Relaxed point defects in Sb2SeS2 (Pnma)

Each is one defect in a periodic cell, named by the atoms that it adds and removes. Nearby atoms may have rearranged, and its site needn't be the most stable one. Unless it was free, the lattice is the bulk crystal's, which may come from another functional.

S in place of one Sb atom (S25Sb23Se12, charge +1), loosely relaxed in r2SCAN+rVV10:
60
Lattice="-8.6613 5.4895 0 0 0 11.8199 8.6613 10.9789 0" pbc="T T T"
Se -5.66 6.818 0.76
Se 2.928 12.337 0.838
Se 2.925 6.818 0.873
S -0.849 1.37 1.128
Sb -1.307 4.119 1.094
Sb -1.321 9.619 1.105
Sb 7.37 9.615 1.1
S -0.866 6.865 1.199
S -0.846 12.356 1.178
Sb -7.551 6.867 2.717
S -3.144 4.111 2.807
Sb 1.169 6.868 2.8
S -3.185 9.597 2.796
S 5.517 9.596 2.788
Sb 1.18 12.357 2.776
S 1.185 4.094 3.093
S 1.182 9.602 3.129
Sb -3.16 12.366 3.126
Sb 5.529 12.361 3.112
S 1.221 15.104 3.075
Sb -3.145 6.884 3.155
S -5.203 6.901 4.72
S 3.467 6.898 4.713
S 3.494 12.394 4.706
Sb -5.609 4.115 4.784
Sb 3.018 4.096 4.802
Sb 3.046 9.609 4.785
Se -1.334 1.343 5.001
Se -1.387 12.363 5.036
Se -1.423 6.905 5.101
Se 1.338 4.08 6.79
Se 1.392 9.568 6.788
Se 1.384 15.068 6.78
Sb -3.035 12.358 7.019
Sb 5.722 12.356 7.05
S -3.465 4.055 7.109
Sb -3.088 6.875 7.066
S -3.523 9.603 7.119
S 5.203 9.569 7.123
S -1.116 1.384 8.725
Sb -5.532 4.014 8.689
Sb 3.075 4.194 8.708
S -1.217 6.863 8.714
Sb 3.159 9.587 8.673
S -1.178 12.345 8.696
Sb -1.187 4.144 9.043
S 3.083 6.83 9.022
Sb -1.21 9.639 9.038
Sb 7.512 9.625 9.035
S 3.102 12.364 8.977
S -5.647 6.859 9.219
S 0.844 4.278 10.63
S 0.774 9.664 10.637
S 0.884 14.989 10.623
Sb 1.247 6.829 10.743
Sb 1.261 12.375 10.694
S -6.925 6.805 10.769
Se 5.733 9.62 10.939
Se -2.971 4.126 10.951
Se -2.983 9.633 10.959

Se in place of one Sb atom (S24Sb23Se13, charge +1), relaxed in r2SCAN+rVV10:
60
Lattice="-8.6613 5.4895 0 0 0 11.8199 8.6613 10.9789 0" pbc="T T T"
Se -5.685 6.845 0.794
Se 2.929 6.839 0.873
Se 2.937 12.32 0.852
S -0.836 1.37 1.134
Sb -1.303 4.121 1.097
Sb -1.32 9.615 1.106
Sb 7.374 9.614 1.105
S -0.866 6.864 1.2
S -0.841 12.35 1.182
S -3.149 4.113 2.799
Sb -7.545 6.87 2.757
Sb 1.166 6.871 2.799
S -3.182 9.597 2.791
S 5.52 9.598 2.789
Sb 1.178 12.354 2.783
S 1.184 4.1 3.103
Sb -3.155 6.873 3.146
S 1.178 9.601 3.134
Sb -3.155 12.361 3.127
Sb 5.522 12.356 3.125
S 1.217 15.101 3.086
S -5.208 6.89 4.719
S 3.469 6.89 4.709
S 3.495 12.38 4.714
Sb -5.61 4.11 4.79
Sb 3.022 4.103 4.804
Sb 3.047 9.601 4.788
Se -1.337 1.353 5.009
Se -1.378 12.359 5.03
Se -1.424 6.898 5.082
Se 1.339 4.116 6.783
Se 1.39 9.576 6.786
Se 1.375 15.038 6.777
Sb -3.03 12.355 7.014
Sb 5.703 12.356 7.041
S -3.456 4.068 7.113
Sb -3.081 6.874 7.06
S -3.507 9.599 7.118
S 5.214 9.576 7.124
S -1.132 1.38 8.728
Sb -5.526 4.017 8.679
Sb 3.087 4.184 8.696
S -1.21 6.867 8.702
Sb 3.16 9.588 8.672
S -1.178 12.345 8.691
Sb -1.19 4.136 9.047
S 3.11 6.845 9.035
Sb -1.213 9.635 9.03
Sb 7.494 9.617 9.042
S 3.135 12.353 9.006
S -5.625 6.862 9.111
S 0.856 4.249 10.632
S 0.795 9.67 10.629
S 0.89 15.029 10.632
Se -7.093 6.813 10.742
Sb 1.268 6.842 10.739
Sb 1.287 12.363 10.708
Se -2.972 4.132 10.955
Se -2.976 9.63 10.956
Se 5.722 9.611 10.951

Sb in place of one S atom (S23Sb25Se12, charge -1), loosely relaxed in r2SCAN+rVV10:
60
Lattice="-8.6613 5.4895 0 0 0 11.8199 8.6613 10.9789 0" pbc="T T T"
Se -5.718 6.85 0.858
Se 3.004 6.865 0.873
Se 2.951 12.381 0.869
S -1.009 1.352 1.069
Sb -1.325 4.117 1.093
S -0.758 6.839 1.102
Sb -1.276 9.597 1.134
Sb 7.331 9.677 1.06
S -0.851 12.316 1.174
S -3.156 4.144 2.796
Sb -7.465 6.866 2.802
Sb 1.201 6.887 2.75
S -3.131 9.619 2.821
S 5.51 9.642 2.782
Sb 1.157 12.34 2.769
S 1.159 4.154 3.103
S 1.209 9.636 3.104
Sb -3.136 12.338 3.12
Sb 5.528 12.336 3.113
S 1.116 15.118 3.095
Sb -3.159 6.834 3.191
S 3.489 6.9 4.712
S 3.46 12.228 4.716
Sb -5.719 3.997 4.782
Sb 2.973 4.229 4.792
Sb 3.101 9.608 4.785
Se -1.349 1.399 5.021
Sb -5.4 6.881 5.016
Se -1.354 12.368 5.02
Se -1.331 6.858 5.058
Se 1.344 4.346 6.833
Se 1.396 9.59 6.77
Se 1.317 14.848 6.83
Sb -2.993 6.877 7.041
Sb -3.02 12.34 7.01
Sb 5.625 12.362 6.998
S -3.472 4.08 7.111
S -3.438 9.573 7.129
S 5.213 9.571 7.082
S -1.216 1.385 8.705
Sb -5.535 4.084 8.68
Sb 3.142 4.149 8.692
S -1.035 6.888 8.73
Sb 3.158 9.583 8.67
S -1.173 12.351 8.691
Sb -1.151 4.155 9.042
S -5.589 6.87 8.971
Sb -1.137 9.578 9.047
Sb 7.463 9.597 9.006
S 3.232 6.878 9.052
S 3.2 12.35 9.06
S 0.873 4.14 10.638
S 0.904 9.622 10.636
S 0.84 15.112 10.616
Sb -7.396 6.851 10.715
Sb 1.312 6.869 10.72
Sb 1.309 12.349 10.705
Se -2.96 4.258 10.925
Se 5.675 9.528 10.911
Se -2.916 9.584 10.961

Sb in place of one Se atom (S24Sb25Se11, charge -1), relaxed in r2SCAN+rVV10:
60
Lattice="-8.6613 5.4895 0 0 0 11.8199 8.6613 10.9789 0" pbc="T T T"
Sb -5.339 6.849 0.809
Se 2.944 6.858 0.869
Se 2.929 12.346 0.86
Sb -1.281 4.105 1.107
Sb -1.296 9.611 1.119
Sb 7.368 9.636 1.099
S -0.839 1.37 1.189
S -0.865 6.851 1.206
S -0.882 12.353 1.188
Sb -7.375 6.862 2.743
Sb 1.182 6.854 2.799
S 5.513 9.613 2.788
Sb 1.168 12.371 2.788
S -3.081 4.103 2.856
S -3.106 9.618 2.86
S 1.179 4.139 3.149
S 1.168 9.603 3.112
Sb -3.139 12.355 3.123
Sb 5.558 12.355 3.122
S 1.161 15.065 3.136
Sb -3.093 6.862 3.195
S -5.177 6.888 4.743
S 3.459 6.885 4.708
S 3.448 12.375 4.671
Sb -5.629 4.093 4.792
Sb 3.03 4.118 4.811
Sb 3.013 9.604 4.788
Se -1.389 12.385 5.049
Se -1.371 1.347 5.054
Se -1.306 6.88 5.107
Se 1.352 4.148 6.788
Se 1.342 9.593 6.778
Se 1.346 15.044 6.761
Sb -3.036 6.871 7.036
Sb -3.072 12.363 7.025
Sb 5.597 12.359 7.013
S -3.494 4.106 7.069
S -3.473 9.593 7.108
S 5.134 9.586 7.093
S -1.228 1.38 8.694
Sb -5.538 4.132 8.656
Sb 3.129 4.1 8.68
S -1.204 6.864 8.749
Sb 3.099 9.607 8.695
S -1.228 12.359 8.714
S -5.532 6.858 8.878
Sb -1.202 4.115 9.037
S 3.136 6.861 9.028
Sb 7.451 9.602 9.017
S 3.117 12.361 9.02
Sb -1.189 9.599 9.059
S 0.822 4.156 10.594
S 0.833 9.613 10.637
S 0.815 15.074 10.577
Sb 1.271 6.844 10.717
Sb -7.272 6.86 10.734
Sb 1.26 12.367 10.708
Se -2.964 4.138 10.968
Se -2.97 9.571 10.971
Se 5.695 9.621 10.951
